Relaxed surfaces of Cu3Ir2 (P-3m1)

Miller indices refer to the conventional cell with roughly a = 2.7 Å, c = 20.9 Å. A slab's termination, or an adsorbate's site, needn't be the most stable one. Unless it was free, the lattice is the bulk crystal's, which may come from another functional.

A (0001) slab (6 Cu and 4 Ir atoms), relaxed in RPBE:
10
Lattice="2.7065 0 0 -1.3533 2.3439 0 0 0 33.6855" pbc="T T F"
Cu 0 1.563 7.208
Cu 1.353 0.781 9.24
Cu 0 1.563 11.288
Ir 0 0 13.472
Ir 1.353 0.781 15.712
Ir 0 1.563 17.974
Ir 0 0 20.214
Cu 1.353 0.781 22.397
Cu 0 1.563 24.445
Cu 1.353 0.781 26.477

A (0001) slab with O added as an adsorbate (42 Cu, 28 Ir and 1 O atoms), relaxed in RPBE with the first 35 atoms held:
71
Lattice="-1.3533 7.0318 0 -6.7663 2.3439 0 0 0 33.6855" pbc="T T F"
Cu -2.707 1.563 5.958
Cu -6.766 3.907 5.958
Cu -4.06 3.907 5.958
Cu -1.353 3.907 5.958
Cu -5.413 6.25 5.958
Cu -2.707 6.25 5.958
Cu -6.766 8.594 5.958
Cu -1.353 0.781 7.99
Cu -5.413 3.125 7.99
Cu -2.707 3.125 7.99
Cu -6.766 5.469 7.99
Cu -4.06 5.469 7.99
Cu -1.353 5.469 7.99
Cu -5.413 7.813 7.99
Cu -2.707 1.563 10.038
Cu -6.766 3.907 10.038
Cu -4.06 3.907 10.038
Cu -1.353 3.907 10.038
Cu -5.413 6.25 10.038
Cu -2.707 6.25 10.038
Cu -6.766 8.594 10.038
Ir 0 0 12.222
Ir -4.06 2.344 12.222
Ir -1.353 2.344 12.222
Ir -5.413 4.688 12.222
Ir -2.707 4.688 12.222
Ir -6.766 7.032 12.222
Ir -4.06 7.032 12.222
Ir -1.353 0.781 14.462
Ir -5.413 3.125 14.462
Ir -2.707 3.125 14.462
Ir -6.766 5.469 14.462
Ir -4.06 5.469 14.462
Ir -1.353 5.469 14.462
Ir -5.413 7.813 14.462
Ir -2.707 1.564 16.724
Ir -6.766 3.906 16.723
Ir -4.059 3.907 16.724
Ir -1.354 3.906 16.724
Ir -5.413 6.25 16.726
Ir -2.707 6.251 16.723
Ir -6.767 8.594 16.723
Ir 0 0 18.96
Ir -4.06 2.343 18.964
Ir -1.353 2.344 18.964
Ir -5.414 4.688 18.962
Ir -2.707 4.688 18.964
Ir -6.766 7.033 18.962
Ir -4.059 7.031 18.962
Cu -1.352 0.78 21.147
Cu -5.415 3.124 21.147
Cu -2.707 3.125 21.15
Cu -6.772 5.469 21.147
Cu -4.056 5.465 21.147
Cu -1.353 5.471 21.147
Cu -5.411 7.818 21.147
Cu -2.67 1.547 23.202
Cu -6.767 3.895 23.199
Cu -4.092 3.883 23.202
Cu -1.357 3.946 23.202
Cu -5.413 6.25 23.17
Cu -2.696 6.255 23.199
Cu -6.776 8.601 23.199
Cu -2.707 3.125 25.187
Cu -4.111 5.432 25.182
Cu -6.773 5.532 25.182
Cu -5.355 7.787 25.182
Cu -1.419 0.83 25.324
Cu -5.338 3.158 25.324
Cu -1.363 5.388 25.324
O 0 0 26.294

A (0001) slab with O added as an adsorbate (42 Cu, 28 Ir and 1 O atoms), relaxed in RPBE with the first 35 atoms held:
71
Lattice="-1.3533 7.0318 0 -6.7663 2.3439 0 0 0 33.6855" pbc="T T F"
Cu -2.707 1.563 5.958
Cu -6.766 3.907 5.958
Cu -4.06 3.907 5.958
Cu -1.353 3.907 5.958
Cu -5.413 6.25 5.958
Cu -2.707 6.25 5.958
Cu -6.766 8.594 5.958
Cu -1.353 0.781 7.99
Cu -5.413 3.125 7.99
Cu -2.707 3.125 7.99
Cu -6.766 5.469 7.99
Cu -4.06 5.469 7.99
Cu -1.353 5.469 7.99
Cu -5.413 7.813 7.99
Cu -2.707 1.563 10.038
Cu -6.766 3.907 10.038
Cu -4.06 3.907 10.038
Cu -1.353 3.907 10.038
Cu -5.413 6.25 10.038
Cu -2.707 6.25 10.038
Cu -6.766 8.594 10.038
Ir 0 0 12.222
Ir -4.06 2.344 12.222
Ir -1.353 2.344 12.222
Ir -5.413 4.688 12.222
Ir -2.707 4.688 12.222
Ir -6.766 7.032 12.222
Ir -4.06 7.032 12.222
Ir -1.353 0.781 14.462
Ir -5.413 3.125 14.462
Ir -2.707 3.125 14.462
Ir -6.766 5.469 14.462
Ir -4.06 5.469 14.462
Ir -1.353 5.469 14.462
Ir -5.413 7.813 14.462
Ir -2.707 1.563 16.718
Ir -6.766 3.907 16.722
Ir -4.06 3.906 16.722
Ir -1.353 3.907 16.725
Ir -5.412 6.25 16.722
Ir -2.706 6.25 16.725
Ir -6.767 8.594 16.725
Ir -6.766 2.345 18.966
Ir -4.059 2.344 18.955
Ir -1.354 2.343 18.955
Ir -5.413 4.688 18.958
Ir -2.707 4.688 18.966
Ir -6.766 7.031 18.966
Ir -4.06 7.033 18.955
Cu -1.353 0.779 21.14
Cu -5.406 3.125 21.147
Cu -2.704 3.126 21.14
Cu -6.77 5.463 21.147
Cu -4.063 5.476 21.147
Cu -1.353 5.469 21.141
Cu -5.415 7.815 21.14
Cu -2.707 1.563 23.179
Cu -6.786 3.89 23.191
Cu -4.036 3.898 23.191
Cu -1.383 3.895 23.195
Cu -5.418 6.276 23.191
Cu -2.702 6.282 23.195
Cu -6.742 8.575 23.195
Cu -5.472 3.148 25.186
Cu -4.05 5.407 25.186
Cu -6.717 5.509 25.186
Cu -1.353 5.469 25.184
Cu -1.286 0.74 25.334
Cu -2.704 3.204 25.334
Cu -5.482 7.776 25.334
O -2.707 1.563 26.312

A (0001) slab with CO added as an adsorbate (1 C, 42 Cu, 28 Ir and 1 O atoms), relaxed in RPBE with the first 35 atoms held:
72
Lattice="-1.3533 7.0318 0 -6.7663 2.3439 0 0 0 33.6855" pbc="T T F"
Cu -2.707 1.563 5.958
Cu -6.766 3.907 5.958
Cu -4.06 3.907 5.958
Cu -1.353 3.907 5.958
Cu -5.413 6.25 5.958
Cu -2.707 6.25 5.958
Cu -6.766 8.594 5.958
Cu -1.353 0.781 7.99
Cu -5.413 3.125 7.99
Cu -2.707 3.125 7.99
Cu -6.766 5.469 7.99
Cu -4.06 5.469 7.99
Cu -1.353 5.469 7.99
Cu -5.413 7.813 7.99
Cu -2.707 1.563 10.038
Cu -6.766 3.907 10.038
Cu -4.06 3.907 10.038
Cu -1.353 3.907 10.038
Cu -5.413 6.25 10.038
Cu -2.707 6.25 10.038
Cu -6.766 8.594 10.038
Ir 0 0 12.222
Ir -4.06 2.344 12.222
Ir -1.353 2.344 12.222
Ir -5.413 4.688 12.222
Ir -2.707 4.688 12.222
Ir -6.766 7.032 12.222
Ir -4.06 7.032 12.222
Ir -1.353 0.781 14.462
Ir -5.413 3.125 14.462
Ir -2.707 3.125 14.462
Ir -6.766 5.469 14.462
Ir -4.06 5.469 14.462
Ir -1.353 5.469 14.462
Ir -5.413 7.813 14.462
Ir -2.706 1.563 16.72
Ir -6.766 3.907 16.721
Ir -4.061 3.906 16.721
Ir -1.354 3.907 16.723
Ir -5.414 6.251 16.72
Ir -2.707 6.25 16.72
Ir -6.767 8.595 16.721
Ir -0.002 0.001 18.956
Ir -4.061 2.343 18.956
Ir -1.356 2.345 18.961
Ir -5.412 4.688 18.956
Ir -2.706 4.689 18.961
Ir -6.767 7.03 18.961
Ir -4.06 7.032 18.969
Cu -1.349 0.79 21.147
Cu -5.415 3.126 21.136
Cu -2.719 3.13 21.142
Cu -6.766 5.457 21.142
Cu -4.057 5.46 21.146
Cu -1.346 5.477 21.142
Cu -5.425 7.814 21.146
Cu -2.719 1.569 23.18
Cu -6.735 3.887 23.225
Cu -4.097 3.887 23.223
Cu -1.357 3.907 23.167
Cu -5.418 6.24 23.18
Cu -2.7 6.255 23.18
Cu -6.77 8.634 23.224
Cu -1.386 0.781 25.207
Cu -2.677 3.12 25.204
Cu -1.379 5.445 25.205
Cu -6.782 5.501 25.205
Cu -4.051 5.495 25.206
Cu -5.402 7.789 25.206
Cu -5.416 3.126 25.381
C -5.387 3.128 27.252
O -5.363 3.13 28.405

A (0001) slab with CO added as an adsorbate (1 C, 42 Cu, 28 Ir and 1 O atoms), relaxed in RPBE with the first 35 atoms held:
72
Lattice="-1.3533 7.0318 0 -6.7663 2.3439 0 0 0 33.6855" pbc="T T F"
Cu -2.707 1.563 5.958
Cu -6.766 3.907 5.958
Cu -4.06 3.907 5.958
Cu -1.353 3.907 5.958
Cu -5.413 6.25 5.958
Cu -2.707 6.25 5.958
Cu -6.766 8.594 5.958
Cu -1.353 0.781 7.99
Cu -5.413 3.125 7.99
Cu -2.707 3.125 7.99
Cu -6.766 5.469 7.99
Cu -4.06 5.469 7.99
Cu -1.353 5.469 7.99
Cu -5.413 7.813 7.99
Cu -2.707 1.563 10.038
Cu -6.766 3.907 10.038
Cu -4.06 3.907 10.038
Cu -1.353 3.907 10.038
Cu -5.413 6.25 10.038
Cu -2.707 6.25 10.038
Cu -6.766 8.594 10.038
Ir 0 0 12.222
Ir -4.06 2.344 12.222
Ir -1.353 2.344 12.222
Ir -5.413 4.688 12.222
Ir -2.707 4.688 12.222
Ir -6.766 7.032 12.222
Ir -4.06 7.032 12.222
Ir -1.353 0.781 14.462
Ir -5.413 3.125 14.462
Ir -2.707 3.125 14.462
Ir -6.766 5.469 14.462
Ir -4.06 5.469 14.462
Ir -1.353 5.469 14.462
Ir -5.413 7.813 14.462
Ir -2.707 1.562 16.722
Ir -6.767 3.906 16.721
Ir -4.06 3.907 16.722
Ir -1.352 3.907 16.722
Ir -2.705 6.25 16.721
Ir -5.413 6.25 16.722
Ir -6.767 8.596 16.721
Ir 0 0 18.957
Ir -4.059 2.345 18.96
Ir -1.354 2.344 18.96
Ir -5.413 4.688 18.961
Ir -2.706 4.687 18.96
Ir -6.766 7.031 18.961
Ir -4.06 7.031 18.961
Cu -1.351 0.78 21.139
Cu -5.415 3.124 21.139
Cu -6.776 5.477 21.145
Cu -4.062 5.457 21.145
Cu -1.353 5.471 21.139
Cu -5.401 7.817 21.145
Cu -2.707 3.125 21.16
Cu -2.659 1.549 23.213
Cu -6.766 3.908 23.186
Cu -4.096 3.871 23.213
Cu -1.366 3.955 23.213
Cu -5.413 6.251 23.178
Cu -2.708 6.25 23.186
Cu -6.765 8.593 23.186
Cu -2.707 3.125 25.227
Cu -4.085 5.441 25.206
Cu -6.779 5.505 25.206
Cu -5.376 7.806 25.206
Cu -1.343 0.768 25.302
Cu -5.43 3.123 25.302
Cu -1.347 5.485 25.302
C 0 0 26.696
O -0.001 0 27.876
